Relaxed surfaces of Sc3Bi2Te (P-62m)

Miller indices refer to the conventional cell with roughly a = 7.2 Å, c = 6.9 Å. A slab's termination, or an adsorbate's site, needn't be the most stable one. Unless it was free, the lattice is the bulk crystal's, which may come from another functional.

A (11-22) slab (20 Bi, 30 Sc and 10 Te atoms), relaxed in r2SCAN+rVV10 with the first 12 atoms held:
60
Lattice="10.0606 0 0 0 12.6761 0 0 0 25.7814" pbc="T T F"
Bi 5.916 0 12.475
Bi 5.919 4.223 12.472
Bi 5.919 8.453 12.472
Sc 2.961 0 12.902
Sc 7.985 2.108 12.882
Sc 2.967 4.23 12.896
Sc 7.978 6.338 12.888
Sc 2.967 8.446 12.896
Sc 7.985 10.568 12.882
Bi 0 0 13.31
Te 0 4.225 13.31
Te 0 8.451 13.31
Bi 1.036 0 7.345
Bi 1.06 4.203 7.333
Bi 1.06 8.473 7.333
Sc 3.03 2.067 7.964
Sc 3.001 6.338 7.96
Sc 3.03 10.609 7.964
Bi 5.295 0 8.056
Sc 8.261 0 8.086
Te 5.308 4.237 8.148
Sc 8.294 4.226 8.085
Te 5.308 8.439 8.148
Sc 8.294 8.45 8.085
Bi 8.596 2.116 9.998
Bi 8.597 6.338 9.999
Bi 8.596 10.56 9.998
Sc 5.617 2.093 10.319
Sc 5.611 6.338 10.336
Sc 5.617 10.583 10.319
Sc 0.628 0 10.371
Sc 0.637 4.221 10.361
Sc 0.637 8.455 10.361
Te 2.679 2.108 10.822
Bi 2.679 6.338 10.825
Te 2.679 10.568 10.822
Bi 3.229 2.112 14.956
Bi 3.232 6.338 14.96
Bi 3.229 10.564 14.956
Sc 5.283 0 15.414
Sc 5.293 4.219 15.392
Sc 5.293 8.457 15.392
Sc 0.303 2.093 15.503
Sc 0.305 6.338 15.506
Sc 0.303 10.583 15.503
Te 7.376 2.106 15.76
Bi 7.385 6.338 15.804
Te 7.376 10.571 15.76
Sc 7.73 0 17.66
Bi 0.604 4.211 17.749
Sc 7.729 4.177 17.664
Bi 0.604 8.465 17.749
Sc 7.729 8.499 17.664
Bi 0.602 0 17.761
Sc 2.869 2.063 17.82
Sc 2.82 6.338 17.798
Sc 2.869 10.613 17.82
Te 4.835 4.23 18.344
Te 4.835 8.446 18.344
Bi 4.931 0 18.454

A (11-20) slab (12 Bi, 18 Sc and 6 Te atoms), relaxed in r2SCAN+rVV10 with the first 12 atoms held:
36
Lattice="6.9033 0 0 0 12.6761 0 0 0 24.661" pbc="T T F"
Te 0 2.113 11.109
Bi 0 6.338 11.109
Te 0 10.563 11.109
Sc 1.735 0 12.335
Sc 5.168 0 12.335
Sc 1.735 4.23 12.326
Sc 5.168 4.23 12.326
Sc 1.735 8.446 12.326
Sc 5.168 8.446 12.326
Bi 3.452 2.115 13.547
Bi 3.452 10.561 13.547
Bi 3.452 6.338 13.552
Bi 0 0 7.361
Te 0 4.236 7.438
Te 0 8.44 7.438
Sc 1.611 2.087 8.719
Sc 5.292 2.087 8.719
Sc 1.63 6.338 8.734
Sc 5.273 6.338 8.734
Sc 1.611 10.589 8.719
Sc 5.292 10.589 8.719
Bi 3.452 0 9.803
Bi 3.452 4.211 9.774
Bi 3.452 8.465 9.774
Bi 0 0 14.873
Te 0 4.234 14.856
Te 0 8.442 14.856
Sc 1.852 2.109 15.981
Sc 5.051 2.109 15.981
Sc 1.861 6.338 15.987
Sc 5.042 6.338 15.987
Sc 1.852 10.567 15.981
Sc 5.051 10.567 15.981
Bi 3.452 0 17.301
Bi 3.452 4.229 17.321
Bi 3.452 8.447 17.321

A (11-21) slab (32 Bi, 48 Sc and 16 Te atoms), relaxed in r2SCAN+rVV10 with the first 42 atoms held:
96
Lattice="10.0606 0 0 -4.1497 19.6887 0 0 0 27.8401" pbc="T T F"
Bi 0 0 12.028
Te 2.662 3.281 12.028
Te 5.324 6.563 12.028
Bi -2.075 9.844 12.028
Te 0.587 13.126 12.028
Te 3.249 16.407 12.028
Sc -0.306 2.962 12.291
Sc 2.356 6.25 12.298
Sc 5.025 9.532 12.291
Sc -2.38 12.806 12.291
Sc 0.282 16.094 12.298
Sc 2.95 19.377 12.291
Bi 6.804 2.642 12.57
Bi -0.595 5.92 12.566
Bi 2.07 9.205 12.566
Bi 4.729 12.486 12.57
Bi -2.67 15.765 12.566
Bi -0.005 19.05 12.566
Sc 2.076 1.03 13.916
Sc 4.738 4.318 13.924
Sc 7.406 7.601 13.916
Sc 0.001 10.874 13.916
Sc 2.663 14.162 13.924
Sc 5.331 17.445 13.916
Te 0 2.72 15.261
Bi 2.662 6.002 15.261
Te 5.324 9.283 15.261
Te -2.075 12.565 15.261
Bi 0.587 15.846 15.261
Te 3.249 19.128 15.261
Sc 7.093 2.407 15.531
Sc -0.299 5.69 15.524
Sc 2.356 8.964 15.524
Sc 5.018 12.252 15.531
Sc -2.374 15.534 15.524
Sc 0.282 18.808 15.524
Bi 4.142 2.078 15.799
Bi 6.807 5.363 15.799
Bi -0.595 8.644 15.803
Bi 2.067 11.922 15.799
Bi 4.732 15.207 15.799
Bi -2.67 18.488 15.803
Sc 7.263 2.245 7.996
Sc 2.502 8.814 8.048
Sc -2.223 15.391 8.051
Bi 5.184 3.969 8.674
Bi 3.22 13.702 8.687
Te 2.604 0.595 8.758
Te 7.928 7.168 8.756
Te 0.451 10.511 8.779
Te 5.793 17.094 8.776
Sc 9.797 0.356 9.23
Bi -0.539 3.342 9.207
Sc 2.338 3.441 9.222
Bi 2.016 6.359 9.214
Sc 5.046 6.886 9.234
Bi 4.774 9.891 9.211
Sc 7.634 9.995 9.221
Bi -2.694 12.918 9.197
Sc 0.337 13.469 9.23
Bi 0.046 16.463 9.219
Sc 2.915 16.542 9.211
Bi 2.627 19.476 9.2
Sc 4.745 1.581 10.631
Sc 7.377 4.91 10.639
Sc 2.666 11.504 10.648
Sc 5.299 14.676 10.637
Sc -0.021 8.128 10.67
Sc -2.074 18.054 10.672
Sc 9.472 0.401 17.226
Sc 2.119 3.801 17.218
Sc 4.729 6.974 17.214
Sc 7.428 10.36 17.224
Sc -0.004 13.561 17.208
Sc 2.681 16.914 17.213
Te -0.009 5.522 18.535
Te 2.628 8.671 18.528
Te -2.12 15.218 18.513
Te 0.582 18.654 18.522
Bi 7.369 2.054 18.614
Sc 7.037 5.051 18.624
Sc -0.276 8.518 18.65
Sc 2.314 11.632 18.624
Bi 5.35 12.105 18.621
Sc -2.43 18.17 18.636
Sc 4.47 1.957 18.658
Sc 5.033 15.057 18.655
Bi 1.604 1.415 19.166
Bi 4.148 4.805 19.181
Bi 6.926 7.978 19.167
Bi -0.575 11.354 19.172
Bi 2.156 14.562 19.177
Bi 4.743 17.911 19.177
Sc 0.079 16.269 19.815
Sc -0.447 3.125 19.856
Sc 4.852 9.668 19.858

A (20-23) slab (24 Bi, 36 Sc and 12 Te atoms), relaxed in r2SCAN+rVV10 with the first 28 atoms held:
72
Lattice="7.3186 0 0 3.6593 23.4981 0 0 0 25.9119" pbc="T T F"
Bi 9.761 16.341 10.864
Sc 8.535 19.055 11.014
Te 7.319 21.789 11.174
Sc 4.885 1.02 11.337
Bi 6.097 3.74 11.483
Sc 4.876 6.459 11.629
Bi 3.659 9.185 11.795
Sc 4.876 11.91 11.96
Bi 6.097 14.63 12.106
Sc 4.885 17.35 12.252
Te 3.659 20.079 12.415
Sc 4.876 22.812 12.575
Bi 2.442 2.028 12.726
Sc 1.217 4.742 12.876
Te 7.319 7.475 13.036
Sc 8.544 10.204 13.199
Bi 2.438 12.924 13.345
Sc 8.535 15.644 13.491
Bi 7.319 18.369 13.657
Sc 8.535 21.095 13.822
Bi 6.097 0.316 13.968
Sc 4.885 3.036 14.114
Te 3.659 5.766 14.277
Sc 4.876 8.499 14.437
Bi 6.102 11.213 14.588
Sc 4.876 13.927 14.738
Te 3.659 16.66 14.898
Sc 4.885 19.389 15.061
Te 7.394 3.594 7.395
Bi 2.267 8.922 7.56
Sc 1.039 6.223 7.823
Bi 7.417 14.268 7.892
Sc 8.674 11.618 8.15
Bi 9.603 19.743 8.2
Sc 8.364 17.02 8.427
Te 3.76 1.635 8.644
Sc 8.698 22.442 8.775
Sc 5.06 4.284 8.898
Bi 5.931 7.209 8.908
Sc 4.614 9.783 9.182
Te 3.74 12.633 9.283
Sc 5.084 15.264 9.515
Bi 5.968 18.104 9.521
Sc 4.61 20.656 9.816
Sc 1.292 2.704 9.927
Bi 3.768 23.494 9.86
Bi 2.494 5.444 10.201
Sc 8.488 8.201 10.376
Te 7.244 10.895 10.521
Sc 8.543 13.642 10.693
Bi 6.173 22.121 15.245
Sc 1.251 1.314 15.362
Bi 7.249 4.039 15.567
Sc 1.157 6.728 15.718
Bi 2.359 9.499 15.881
Sc 8.697 12.341 15.938
Te 7.399 14.95 16.168
Sc 8.321 17.78 16.254
Sc 8.749 23.169 16.53
Bi 9.654 20.35 16.562
Te 3.773 2.309 16.803
Sc 4.727 5.193 16.843
Sc 4.757 10.654 17.023
Bi 5.944 7.874 17.259
Sc 5.027 15.979 17.294
Bi 3.73 13.331 17.577
Sc 4.771 21.352 17.633
Sc 1.38 3.275 17.915
Bi 5.974 18.666 17.89
Te 0.134 0.59 18.117
Sc 8.522 8.446 18.303
Bi 2.378 5.905 18.532

A (21-30) slab (20 Bi, 30 Sc and 10 Te atoms), relaxed in r2SCAN+rVV10 with the first 20 atoms held:
60
Lattice="6.9033 0 0 0 19.3631 0 0 0 27.6792" pbc="T T F"
Sc 1.735 5.076 12.237
Sc 5.168 5.076 12.237
Bi 3.452 11.523 12.24
Te 0 17.98 12.241
Sc 1.735 0.923 13.045
Sc 5.168 0.923 13.045
Bi 3.452 7.377 13.042
Bi 0 13.831 13.04
Bi 3.452 3.229 13.836
Te 0 9.682 13.838
Sc 1.735 16.131 13.836
Sc 5.168 16.131 13.836
Te 0 5.532 14.637
Sc 1.735 11.991 14.633
Sc 5.168 11.991 14.633
Bi 3.452 18.438 14.636
Bi 0 1.383 15.435
Sc 1.735 7.839 15.441
Sc 5.168 7.839 15.441
Bi 3.452 14.292 15.438
Te 0 4.213 7.464
Bi 0 19.299 8.125
Sc 1.748 6.283 8.578
Sc 5.155 6.283 8.578
Bi 3.452 8.634 8.823
Te 0 15.194 9.04
Sc 1.579 2.206 9.125
Sc 5.324 2.206 9.125
Te 0 11.139 9.793
Bi 3.452 4.376 9.866
Sc 1.609 17.528 9.892
Sc 5.295 17.528 9.892
Bi 3.452 0.401 10.569
Bi 0 6.955 10.746
Sc 1.634 13.378 10.716
Sc 5.269 13.378 10.716
Sc 1.762 9.274 11.287
Sc 5.141 9.274 11.287
Bi 3.452 15.659 11.336
Te 0 2.754 11.505
Bi 3.452 10.154 16.176
Te 0 16.608 16.311
Sc 1.739 3.579 16.383
Sc 5.164 3.579 16.383
Bi 3.452 5.943 16.919
Sc 1.84 18.883 17.005
Sc 5.063 18.883 17.005
Te 0 12.511 17.118
Bi 0 8.528 17.796
Sc 1.86 14.778 17.824
Sc 5.043 14.778 17.824
Bi 3.452 1.797 17.981
Sc 1.878 10.69 18.596
Sc 5.026 10.69 18.596
Te 0 4.379 18.785
Bi 3.452 17.088 18.753
Sc 1.747 6.671 19.105
Sc 5.156 6.671 19.105
Bi 3.452 12.976 19.585
Bi 3.452 8.715 20.322

A (30-32) slab (24 Bi, 36 Sc and 12 Te atoms), relaxed in r2SCAN+rVV10:
72
Lattice="7.3186 0 0 0 24.2813 0 0 0 25.71" pbc="T T F"
Sc 0.936 4.556 7.92
Sc 0.892 12.644 7.906
Sc 0.889 20.742 7.866
Bi 6.044 6.234 8.188
Bi 6.026 14.348 8.184
Bi 7.275 18.142 8.232
Bi 6.026 22.466 8.186
Te 7.283 2.02 8.331
Te 7.256 10.102 8.326
Sc 5.064 3.612 9.427
Sc 1.134 7.661 9.43
Sc 5.038 11.684 9.408
Sc 1.117 15.769 9.418
Sc 5.093 19.765 9.395
Sc 1.122 23.839 9.424
Bi 3.667 9.143 9.987
Te 3.653 1.091 10.077
Bi 2.553 13.239 10.113
Te 3.663 17.267 10.103
Bi 2.57 21.317 10.092
Bi 2.559 5.136 10.152
Sc 1.249 2.553 11.032
Sc 4.982 6.65 10.977
Sc 1.261 10.641 10.994
Sc 4.978 14.74 10.98
Sc 1.23 18.741 10.98
Sc 4.979 22.838 10.963
Bi 0.029 0.008 12.047
Bi 6.145 4.051 12.033
Te 0.035 8.095 12.038
Bi 6.152 12.136 12.007
Te 0.032 16.192 12.04
Bi 6.136 20.234 12.03
Sc 4.892 1.48 12.83
Sc 4.878 9.569 12.777
Sc 4.892 17.668 12.842
Sc 1.219 5.516 12.933
Sc 1.233 13.604 12.88
Sc 1.233 21.698 12.868
Bi 2.492 2.949 13.703
Te 3.694 6.989 13.672
Bi 2.486 11.034 13.677
Bi 3.689 15.076 13.663
Bi 2.476 19.132 13.68
Te 3.691 23.173 13.67
Sc 1.318 0.345 14.73
Sc 4.92 4.443 14.716
Sc 1.323 8.435 14.733
Sc 4.908 12.532 14.678
Sc 1.32 16.528 14.747
Sc 4.889 20.625 14.73
Bi 6.213 1.846 15.597
Bi 6.218 9.949 15.558
Te 7.312 13.994 15.633
Bi 6.23 18.049 15.618
Te 0.003 22.099 15.607
Bi 0.008 5.941 15.723
Sc 1.379 3.401 16.302
Sc 4.793 7.423 16.28
Sc 1.404 11.472 16.283
Sc 4.781 15.526 16.286
Sc 1.434 19.601 16.315
Sc 4.777 23.597 16.292
Te 3.596 4.983 17.384
Te 3.624 13.064 17.379
Bi 2.367 0.737 17.526
Bi 2.385 8.851 17.522
Bi 2.367 16.9 17.524
Bi 3.616 21.224 17.478
Sc 4.551 2.441 17.804
Sc 4.595 10.528 17.79
Sc 4.548 18.624 17.844

A (10-10) slab (8 Bi, 12 Sc and 4 Te atoms), relaxed in r2SCAN+rVV10:
24
Lattice="6.9033 0 0 0 7.3186 0 0 0 25.4684" pbc="T T F"
Bi 3.452 1.078 7.204
Te 0 3.856 7.323
Sc 1.748 6.11 7.818
Sc 5.155 6.11 7.818
Sc 1.749 2.409 9.334
Sc 5.154 2.409 9.334
Bi 0 0.061 9.709
Bi 3.452 4.796 9.715
Bi 3.452 1.225 11.581
Te 0 3.647 11.586
Sc 1.731 6.105 11.799
Sc 5.173 6.105 11.799
Sc 1.731 2.446 13.67
Sc 5.173 2.446 13.67
Bi 3.452 4.885 13.887
Te 0 7.307 13.882
Bi 3.452 1.137 15.753
Bi 0 3.72 15.759
Sc 1.749 6.069 16.134
Sc 5.154 6.069 16.134
Sc 1.748 2.45 17.65
Sc 5.155 2.45 17.65
Te 0 0.197 18.146
Bi 3.452 4.737 18.265

A (20-23) slab (24 Bi, 36 Sc and 12 Te atoms), relaxed in r2SCAN+rVV10 with the first 28 atoms held:
72
Lattice="7.3186 0 0 3.6593 23.4981 0 0 0 25.909" pbc="T T F"
Sc 4.876 9.871 10.851
Te 3.659 12.604 11.011
Sc 4.885 15.333 11.174
Bi 6.097 18.053 11.32
Sc 4.876 20.773 11.466
Bi 0 0 11.632
Sc 1.217 2.725 11.798
Bi 2.438 5.445 11.944
Sc 8.544 8.165 12.089
Te 7.319 10.894 12.252
Sc 8.535 13.627 12.412
Bi 9.761 16.341 12.563
Sc 8.535 19.055 12.713
Te 7.319 21.789 12.873
Sc 4.885 1.02 13.036
Bi 6.097 3.74 13.182
Sc 4.876 6.459 13.328
Bi 3.659 9.185 13.494
Sc 4.876 11.91 13.66
Bi 6.097 14.63 13.806
Sc 4.885 17.35 13.951
Te 3.659 20.079 14.114
Sc 4.876 22.812 14.274
Bi 2.442 2.028 14.425
Sc 1.217 4.742 14.575
Te 7.319 7.475 14.735
Sc 8.544 10.204 14.898
Bi 2.438 12.924 15.044
Bi 9.656 23.346 7.372
Sc 8.501 20.795 7.606
Bi 3.777 5.119 7.71
Sc 5.025 2.505 7.985
Bi 5.955 10.575 8.033
Sc 4.722 7.859 8.26
Te 3.732 15.982 8.431
Sc 5.025 13.255 8.617
Bi 5.94 21.41 8.656
Sc 4.8 18.642 8.888
Sc 1.037 0.586 9.04
Te 7.425 3.44 9.123
Sc 1.456 6.076 9.338
Bi 2.321 8.925 9.361
Sc 8.282 11.479 9.659
Bi 7.425 14.328 9.655
Sc 8.652 16.939 9.989
Bi 9.693 19.763 10.022
Sc 8.468 22.54 10.191
Te 3.589 1.721 10.341
Sc 4.903 4.468 10.533
Bi 6.176 7.144 10.656
Sc 8.551 15.637 15.207
Bi 7.236 18.371 15.398
Sc 8.485 21.069 15.535
Bi 6.155 0.312 15.711
Sc 5.003 3.049 16.02
Te 3.753 5.767 15.984
Sc 4.648 8.596 16.098
Bi 5.979 11.168 16.4
Sc 5.052 13.979 16.353
Te 3.742 16.617 16.645
Sc 4.654 19.485 16.697
Sc 1.387 1.532 17.031
Bi 5.925 22.069 16.996
Sc 1.393 6.803 17.132
Bi 7.413 4.203 17.355
Sc 8.404 12.193 17.468
Bi 2.31 9.509 17.723
Sc 8.693 17.682 17.754
Te 7.428 14.939 17.935
Sc 8.349 23.046 18.09
Bi 9.629 20.354 18.337
Te 3.748 2.178 18.525
